Computed properties of ZnTl2SiSe4 (I-42m)

This crystal was derived from MgTl2SiSe4 (I-42m; itself a constructed crystal) by replacing Mg by Zn.

Our DFT code relaxed the cell in HSE06, with our DFT code's soft PAW datasets, plane waves to 420 eV, Gaussian smearing of 0.02 eV. A copy was also relaxed with r2SCAN (our DFT code) and the machine-learned potential PET-OMat-S.

Computing times, on virtual CPUs of a shared AMD EPYC server
Method | k-points | One run
HSE06 (our DFT code) | 5×5×5 | 77 s on 4 CPUs
HSE06 (VASP) | 3×3×3 | not given
r2SCAN (our DFT code) | 5×5×5 | 56 s on 1 CPU
GLLB-SC (GPAW) | 5×5×5 | not given
DD-RSH-CAM+SOC (our DFT code) | 3×3×3 | 2.7 min on 4 CPUs
PET-OMat-S | n/a | under 1 s on 1 CPU
One run is the wall time to compute the 8-atom cell from scratch, at fixed geometry with those k-points, plus any analysis of its bands, orbitals and charges, which differs between methods. One run of DD-RSH-CAM+SOC (our DFT code) leaves out the run for its permittivity. Semilocal runs correct the energies, forces and stresses of HSE06 (VASP) for a coarse k-mesh, and a single run's time leaves them out.

Spin-orbit coupling is left out of the properties listed below, though the crystal holds Tl.

Property | HSE06 | r2SCAN | PET-OMat-S
Band gap (eV) | 1.09 | 0.86 | n/a
Formation energy (eV/atom) | −0.600 | −0.620 | −0.522
Volume per atom (Å³) | 26.64 | 26.30 | 27.21
Harmonic-mean electron mass (m_e) | n/a | 0.312 | n/a
Harmonic-mean hole mass (m_e) | n/a | 0.62 | n/a
Highest TO phonon at Γ (cm⁻¹) | n/a | n/a | 396

In HSE06 the gap is indirect; the valence edge is mainly Se p and Tl s. SOGGA11 in the program VASP disagrees on the volume per atom, giving 37.09 Å³. PBEsol in our DFT code disagrees on the band gap, giving 0.33 eV.

At 0 K, PBEsol in our DFT code finds no imaginary vibration at the zone centre, though SOGGA11 in the program VASP finds it unstable, with imaginary vibration at the zone centre (down to 76i cm⁻¹).

The crystal is tetragonal (I-42m). Its primitive cell in POSCAR format:
ZnTl2SiSe4
1.0
-4.0712 4.0712 3.2142
4.0712 -4.0712 3.2142
4.0712 4.0712 -3.2142
Zn Si Se Tl
1 1 4 2
Direct
0 0 0
0.5 0.5 0
0.8794 0.8794 0.3094
0.43 0.1206 0
0.57 0.57 0.6906
0.1206 0.43 0
0 0.5 0.5
0.5 0 0.5

Zn has 4 Se at 2.51 Å; Si has 4 Se at 2.29 Å.